Relaxed structures from a DFT study of N on O's site in InGaZnO4 (P2/m)

They can include metastable forms and reference structures, such as a clean host or a free molecule. Learned potentials proposed many of the starting structures, and made any amorphous part.

A periodic cell (Ga24In24NO95Zn24, net moment 1 μB), relaxed in HSE06:
168
Lattice="-6.6269 -7.6318 8.5523 -6.6422 7.5823 -8.6074 -3.3892 -9.5682 -8.6349" pbc="T T T"
O -9.958 -1.955 -14.95
Ga -8.344 -2.927 -14.743
O -13.348 -5.805 -12.817
O -6.701 -5.785 -12.793
O -8.356 -2.925 -12.8
O -9.991 -0.077 -12.815
O -10.003 -5.779 -12.692
O -11.649 -2.921 -12.691
O -8.312 2.815 -12.665
In -11.678 -4.84 -11.697
In -8.358 -4.829 -11.69
In -10.007 -1.976 -11.678
In -6.69 -1.958 -11.673
In -8.335 0.897 -11.668
O -11.7 -6.754 -10.693
O -6.723 -3.876 -10.67
O -8.363 -1.023 -10.679
O -8.367 -6.726 -10.556
O -10.008 -3.88 -10.568
Zn -11.678 -6.736 -8.707
Zn -5.04 -6.716 -8.671
Zn -6.692 -3.856 -8.688
Zn -8.34 -1.003 -8.691
Ga -13.35 -9.622 -8.636
Ga -6.731 -9.602 -8.603
Ga -14.999 -6.757 -8.637
Ga -8.375 -6.734 -8.616
Ga -10.024 -3.873 -8.625
Ga -5.03 -0.995 -8.596
Ga -6.678 1.85 -8.595
O -13.389 -7.737 -8.438
O -6.764 -7.711 -8.407
O -8.411 -4.849 -8.411
O -10.06 -1.99 -8.442
O -6.716 3.73 -8.381
O -9.973 -7.661 -8.318
O -11.621 -4.799 -8.324
O -4.982 -4.771 -8.288
O -6.631 -1.919 -8.296
O -8.281 0.933 -8.307
O -13.373 -9.628 -6.485
O -6.745 -9.613 -6.468
O -15.019 -6.765 -6.491
O -8.397 -6.745 -6.459
O -10.046 -3.878 -6.472
O -11.674 -1.036 -6.476
O -9.955 -9.553 -6.363
O -11.603 -6.688 -6.368
O -3.397 -3.856 -6.446
O -13.247 -3.827 -6.36
O -5.052 -1.009 -6.436
O -6.7 1.831 -6.434
O -8.356 4.682 -6.428
O -4.961 -6.672 -6.34
O -6.614 -3.81 -6.336
O -8.267 -0.961 -6.343
O -9.906 1.88 -6.337
O -4.914 4.757 -6.302
Ga -8.346 -10.528 -6.152
Ga -9.997 -7.671 -6.172
Ga -11.639 -4.806 -6.161
Ga -4.998 -4.784 -6.157
Zn -11.668 -10.548 -6.089
Zn -5.036 -10.529 -6.068
Zn -13.315 -7.688 -6.097
Zn -6.684 -7.67 -6.098
Ga -3.347 -7.65 -6.15
Zn -8.339 -4.801 -6.097
Zn -9.981 -1.95 -6.058
Ga -6.652 -1.927 -6.146
Ga -8.3 0.917 -6.125
Zn -3.349 -1.926 -6.029
Zn -4.998 0.922 -6.027
Zn -6.64 3.771 -6.044
O -8.351 -10.525 -4.21
O -10.011 -7.679 -4.228
O -11.643 -4.818 -4.218
O -4.998 -4.788 -4.219
O -13.294 -1.955 -4.213
O -6.661 -1.924 -4.201
O -8.307 0.912 -4.182
O -9.995 -13.364 -4.063
O -11.641 -10.53 -4.104
O -13.288 -7.669 -4.112
O -6.656 -7.664 -4.115
O -8.32 -4.784 -4.113
O -9.953 -1.939 -4.073
O -3.32 -1.916 -4.043
O -11.585 0.904 -4.038
O -4.967 0.939 -4.042
In -8.344 -6.719 -3.154
In -11.671 -12.443 -3.094
In -8.35 -12.429 -3.08
In -10 -9.577 -3.091
In -6.683 -9.563 -3.086
In -11.648 -6.721 -3.095
In -4.998 -6.709 -3.141
In -13.296 -3.867 -3.108
In -9.977 -3.859 -3.081
In -6.662 -3.828 -3.138
In -3.346 -3.835 -3.057
In -11.626 -1.007 -3.064
In -8.312 -0.991 -3.062
In -9.954 1.862 -3.052
In -6.643 1.873 -3.056
In -4.993 -0.979 -3.047
In -1.679 -0.974 -3.012
In -3.33 1.886 -3.014
O -11.699 -14.362 -2.096
O -6.704 -11.479 -2.088
O -8.354 -8.609 -2.096
O -9.989 -5.784 -2.095
O -3.381 -5.76 -2.077
O -6.659 -5.749 -2.072
O -11.654 -2.929 -2.085
O -5.032 -2.91 -2.071
O -6.669 -0.044 -2.058
O -8.351 -14.335 -1.966
O -10.001 -11.469 -1.968
O -11.654 -8.627 -1.987
O -5.018 -8.591 -1.97
O -13.298 -5.77 -1.988
O -8.301 -2.907 -1.961
O -1.678 -2.882 -1.921
O -9.951 -0.048 -1.939
O -3.34 -0.027 -1.904
Ga -6.66 -5.75 -0.208
Zn -6.682 -11.458 -0.101
Zn -8.325 -8.589 -0.101
Zn -9.957 -5.769 -0.1
Zn -3.349 -5.738 -0.083
Zn -11.622 -2.917 -0.098
Zn -4.998 -2.892 -0.078
Zn -6.641 -0.032 -0.073
Ga -10.004 -11.473 -0.031
Ga -5.03 -8.598 -0.019
Ga -8.314 -2.914 -0.011
Ga -1.689 -2.885 0.025
O -11.689 -6.747 0.148
O -8.395 -12.455 0.166
O -10.042 -9.587 0.154
O -5.094 -6.704 0.159
O -6.707 -3.918 0.166
O -8.351 -1.032 0.188
O -1.724 -1.004 0.223
O -9.957 -15.268 0.269
O -6.627 -9.52 0.281
O -8.204 -6.638 0.282
O -9.914 -3.834 0.285
O -3.292 -3.805 0.313
O -11.56 -0.98 0.295
O -4.943 -0.958 0.317
O -8.335 -2.908 2.137
O -8.271 -8.571 2.237
O -9.913 -5.735 2.237
O -4.921 -2.835 2.277
Ga -6.643 -9.523 2.449
N -6.681 -5.762 2.385
Zn -8.319 -12.408 2.508
Ga -8.304 -6.697 2.504
Ga -9.925 -3.849 2.451
Ga -3.317 -3.82 2.483
Zn -4.984 -6.685 2.566
Zn -6.634 -3.832 2.569
O -8.334 -6.715 4.454
In -6.633 -5.733 5.542
O -6.658 -7.655 6.539
Zn -6.629 -7.643 8.521

A periodic cell (Ga24In24NO95Zn24, charge +1, net moment 2 μB), relaxed in HSE06:
168
Lattice="-6.6269 -7.6318 8.5523 -6.6422 7.5823 -8.6074 -3.3892 -9.5682 -8.6349" pbc="T T T"
O -9.961 -1.941 -14.945
Ga -8.349 -2.912 -14.738
O -6.691 -5.767 -12.811
O -8.359 -2.923 -12.797
O -10.002 -0.07 -12.793
O -10.003 -5.771 -12.7
O -11.65 -2.922 -12.696
O -8.315 2.807 -12.649
In -11.679 -4.836 -11.708
In -8.36 -4.825 -11.689
In -10.006 -1.978 -11.678
In -6.692 -1.961 -11.672
In -8.335 0.887 -11.659
O -11.717 -6.75 -10.718
O -6.724 -3.875 -10.668
O -8.365 -1.029 -10.668
O -8.359 -6.727 -10.572
O -10.012 -3.883 -10.567
Ga -13.382 -9.583 -8.661
Zn -11.682 -6.732 -8.727
Zn -5.042 -6.706 -8.676
Zn -6.69 -3.859 -8.683
Zn -8.329 -1.02 -8.686
Zn -9.965 1.827 -8.68
Ga -6.707 -9.57 -8.624
Ga -8.369 -6.73 -8.627
Ga -10.017 -3.892 -8.625
Ga -11.657 -1.068 -8.627
Ga -5.028 -1.004 -8.596
Ga -6.669 1.846 -8.588
Ga -8.306 4.711 -8.59
O -13.398 -7.716 -8.445
O -6.756 -7.697 -8.411
O -8.402 -4.852 -8.412
O -10.045 -2.013 -8.413
O -6.708 3.732 -8.383
O -9.973 -7.641 -8.332
O -11.619 -4.803 -8.322
O -4.986 -4.773 -8.284
O -6.623 -1.928 -8.28
O -8.265 0.915 -8.285
O -13.381 -9.622 -6.483
O -6.746 -9.605 -6.459
O -15.028 -6.767 -6.487
O -8.393 -6.751 -6.46
O -10.042 -3.899 -6.455
O -9.962 -9.547 -6.383
O -11.605 -6.697 -6.364
O -3.401 -3.865 -6.421
O -13.252 -3.848 -6.357
O -11.691 -1.049 -6.448
O -5.045 -1.013 -6.418
O -6.693 1.841 -6.435
O -8.351 4.695 -6.434
O -4.965 -6.665 -6.317
O -6.612 -3.819 -6.309
O -8.255 -0.973 -6.317
O -9.91 1.88 -6.349
O -4.911 4.774 -6.312
Ga -8.353 -10.509 -6.175
Ga -9.996 -7.662 -6.166
Ga -11.64 -4.819 -6.158
Zn -11.677 -10.534 -6.098
Zn -5.034 -10.516 -6.071
Zn -13.32 -7.685 -6.092
Zn -6.685 -7.661 -6.074
Ga -3.354 -7.643 -6.128
Zn -8.335 -4.813 -6.079
Ga -4.999 -4.786 -6.125
Zn -9.978 -1.964 -6.07
Ga -6.641 -1.937 -6.13
Ga -8.289 0.91 -6.141
Zn -3.349 -1.932 -6.02
Zn -4.986 0.925 -6.045
Zn -6.633 3.779 -6.049
O -6.737 -13.369 -4.247
O -8.359 -10.565 -4.246
O -10.003 -7.685 -4.222
O -11.65 -4.827 -4.213
O -5.006 -4.782 -4.167
O -13.305 -1.971 -4.209
O -6.642 -1.945 -4.17
O -8.31 0.92 -4.198
O -9.994 -13.381 -4.069
O -11.645 -10.543 -4.119
O -13.291 -7.675 -4.107
O -6.657 -7.65 -4.086
O -8.313 -4.803 -4.086
O -9.953 -1.943 -4.081
O -11.618 0.921 -4.09
O -4.963 0.945 -4.057
O -3.354 -1.937 -4.015
In -11.677 -12.441 -3.084
In -8.353 -12.432 -3.057
In -10.006 -9.587 -3.113
In -6.683 -9.574 -3.104
In -11.65 -6.73 -3.095
In -8.341 -6.726 -3.102
In -5.007 -6.713 -3.084
In -13.296 -3.876 -3.096
In -9.991 -3.866 -3.097
In -6.676 -3.855 -3.109
In -11.632 -1.006 -3.093
In -8.316 -0.98 -3.091
In -9.967 1.867 -3.09
In -6.642 1.885 -3.068
In -3.321 1.894 -3.055
In -3.338 -3.85 -3.032
In -5.002 -0.962 -3.043
In -1.679 -0.969 -3.045
O -11.704 -14.365 -2.111
O -6.705 -11.483 -2.093
O -8.358 -8.649 -2.109
O -9.999 -5.782 -2.09
O -3.376 -5.761 -2.053
O -11.653 -2.923 -2.093
O -6.675 -0.037 -2.067
O -8.354 -14.342 -1.977
O -10.008 -11.477 -1.976
O -11.65 -8.638 -1.986
O -5.02 -8.617 -1.96
O -13.297 -5.778 -1.975
O -6.665 -5.762 -1.962
O -8.315 -2.893 -1.965
O -5.059 -2.918 -1.978
O -9.969 -0.033 -1.969
O -1.681 -2.872 -1.922
O -3.324 -0.013 -1.932
Zn -6.683 -11.473 -0.101
Zn -8.336 -8.644 -0.122
Zn -9.967 -5.763 -0.107
Zn -11.636 -2.897 -0.11
Zn -6.643 -0.001 -0.083
Ga -8.369 -14.334 -0.028
Ga -10.014 -11.484 -0.029
Ga -6.635 -5.866 -0.035
Ga -8.389 -2.816 -0.038
Zn -4.919 -2.84 -0.029
N -6.707 -3.877 0.052
O -8.404 -12.454 0.155
O -10.048 -9.606 0.169
O -11.684 -6.756 0.165
O -5.029 -6.774 0.196
O -8.377 -0.969 0.184
O -1.721 -0.991 0.22
O -9.967 -15.26 0.26
O -6.628 -9.538 0.293
O -8.261 -6.709 0.284
O -9.924 -3.813 0.28
O -3.257 -3.809 0.31
O -11.569 -0.963 0.284
O -4.924 -0.914 0.303
O -6.69 -5.729 2.103
O -8.3 -2.924 2.1
O -4.966 -2.866 2.147
O -9.89 -5.712 2.226
O -8.26 -8.573 2.269
Ga -8.288 -6.691 2.445
Ga -9.929 -3.832 2.439
Zn -8.324 -12.417 2.526
Ga -6.647 -9.551 2.455
Zn -4.983 -6.696 2.538
Ga -3.297 -3.827 2.46
Zn -6.649 -3.84 2.649
O -8.29 -6.687 4.384
In -6.635 -5.74 5.556
O -6.663 -7.658 6.522
Zn -6.633 -7.628 8.51

A periodic cell (Ga24In24NO95Zn24, net moment 1 μB), relaxed in HSE06:
168
Lattice="-6.6269 -7.6318 8.5523 -6.6422 7.5823 -8.6074 -3.3892 -9.5682 -8.6349" pbc="T T T"
O -9.959 -1.946 -14.939
Ga -8.348 -2.918 -14.734
O -13.343 -5.802 -12.817
O -6.705 -5.775 -12.793
O -8.358 -2.921 -12.79
O -10.003 -0.069 -12.797
O -10.001 -5.778 -12.687
O -11.648 -2.924 -12.686
O -8.313 2.811 -12.662
In -11.675 -4.842 -11.692
In -8.359 -4.828 -11.681
In -10.008 -1.974 -11.677
In -6.691 -1.958 -11.666
In -8.339 0.896 -11.662
O -11.703 -6.762 -10.697
O -6.722 -3.876 -10.664
O -8.366 -1.022 -10.668
O -8.362 -6.733 -10.562
O -10.009 -3.88 -10.561
Ga -13.365 -9.612 -8.654
Zn -11.675 -6.748 -8.712
Zn -5.043 -6.72 -8.676
Zn -6.692 -3.86 -8.68
Zn -8.34 -1.002 -8.683
Ga -6.721 -9.593 -8.623
Ga -8.373 -6.743 -8.62
Ga -10.02 -3.886 -8.62
Ga -5.03 -0.996 -8.592
Ga -6.68 1.855 -8.592
O -13.395 -7.735 -8.441
O -6.76 -7.713 -8.414
O -8.408 -4.859 -8.413
O -10.056 -2.003 -8.418
O -6.717 3.738 -8.39
O -9.97 -7.67 -8.323
O -11.618 -4.811 -8.321
O -4.984 -4.779 -8.292
O -6.63 -1.921 -8.293
O -8.283 0.937 -8.296
O -13.377 -9.63 -6.477
O -6.741 -9.607 -6.454
O -15.024 -6.773 -6.487
O -8.393 -6.754 -6.463
O -10.042 -3.893 -6.463
O -11.69 -1.035 -6.458
O -9.954 -9.559 -6.362
O -11.601 -6.702 -6.365
O -3.401 -3.866 -6.438
O -13.249 -3.845 -6.363
O -5.05 -1.008 -6.438
O -6.699 1.843 -6.436
O -8.345 4.694 -6.425
O -4.964 -6.675 -6.34
O -6.614 -3.816 -6.34
O -8.264 -0.96 -6.344
O -9.914 1.893 -6.337
O -4.919 4.771 -6.295
Ga -8.34 -10.526 -6.156
Ga -9.992 -7.676 -6.163
Ga -11.638 -4.82 -6.163
Zn -11.671 -10.551 -6.095
Zn -5.034 -10.521 -6.064
Zn -13.318 -7.693 -6.092
Zn -6.684 -7.669 -6.075
Ga -3.353 -7.647 -6.132
Zn -8.334 -4.813 -6.085
Ga -5.001 -4.791 -6.143
Zn -9.983 -1.954 -6.078
Ga -6.65 -1.931 -6.146
Ga -8.3 0.922 -6.139
Zn -3.342 -1.926 -6.046
Zn -4.991 0.928 -6.044
Zn -6.637 3.779 -6.039
O -8.351 -10.53 -4.21
O -10.002 -7.677 -4.219
O -11.648 -4.824 -4.22
O -5.006 -4.798 -4.204
O -13.295 -1.968 -4.217
O -6.659 -1.935 -4.205
O -8.307 0.916 -4.195
O -9.994 -13.38 -4.07
O -11.644 -10.532 -4.105
O -13.291 -7.671 -4.106
O -6.655 -7.655 -4.091
O -8.31 -4.798 -4.101
O -9.958 -1.936 -4.094
O -3.317 -1.914 -4.06
O -11.606 0.919 -4.084
O -4.965 0.941 -4.057
In -11.674 -12.444 -3.094
In -8.346 -12.431 -3.082
In -10.001 -9.58 -3.1
In -6.682 -9.568 -3.089
In -11.647 -6.724 -3.096
In -8.333 -6.716 -3.102
In -5.012 -6.703 -3.085
In -13.297 -3.87 -3.101
In -9.982 -3.859 -3.103
In -6.662 -3.846 -3.113
In -3.345 -3.833 -3.064
In -11.628 -1.004 -3.094
In -8.312 -0.989 -3.088
In -4.993 -0.979 -3.066
In -1.676 -0.967 -3.051
In -9.959 1.862 -3.075
In -6.64 1.873 -3.056
In -3.322 1.887 -3.045
O -11.701 -14.367 -2.109
O -6.704 -11.484 -2.086
O -8.357 -8.63 -2.095
O -10 -5.773 -2.093
O -3.376 -5.75 -2.064
O -11.652 -2.922 -2.097
O -5.023 -2.899 -2.084
O -6.669 -0.049 -2.066
O -8.351 -14.341 -1.976
O -10.003 -11.479 -1.975
O -11.65 -8.629 -1.982
O -5.017 -8.607 -1.96
O -13.299 -5.773 -1.983
O -6.665 -5.758 -1.989
O -8.32 -2.893 -1.989
O -9.964 -0.042 -1.963
O -1.679 -2.871 -1.931
O -3.326 -0.019 -1.931
Zn -6.681 -11.473 -0.1
Zn -8.33 -8.622 -0.11
Zn -9.967 -5.752 -0.105
Zn -3.354 -5.728 -0.077
Zn -11.633 -2.902 -0.112
Zn -4.994 -2.883 -0.081
Zn -6.64 -0.043 -0.078
Ga -8.362 -14.344 -0.035
Ga -10.01 -11.487 -0.034
Ga -5.026 -8.617 -0.017
Ga -6.673 -5.777 -0.04
Ga -8.341 -2.889 -0.039
Ga -1.685 -2.874 0.012
N -6.698 -3.866 0.113
O -8.399 -12.463 0.162
O -10.047 -9.604 0.165
O -11.692 -6.745 0.158
O -5.065 -6.742 0.189
O -8.373 -1.014 0.19
O -1.721 -0.994 0.219
O -9.961 -15.269 0.26
O -6.624 -9.537 0.287
O -8.268 -6.694 0.293
O -9.933 -3.811 0.293
O -3.281 -3.789 0.319
O -11.569 -0.969 0.289
O -4.925 -0.947 0.318
O -9.899 -5.714 2.241
O -6.694 -5.734 2.16
O -8.314 -2.928 2.162
O -8.25 -8.566 2.253
O -4.92 -2.842 2.306
Ga -6.643 -9.544 2.448
Ga -8.286 -6.682 2.445
Ga -9.931 -3.833 2.447
Zn -8.323 -12.418 2.512
Zn -4.991 -6.679 2.534
Ga -3.302 -3.809 2.479
Zn -6.622 -3.822 2.612
O -8.296 -6.69 4.391
In -6.633 -5.737 5.539
O -6.66 -7.656 6.518
Zn -6.632 -7.636 8.505
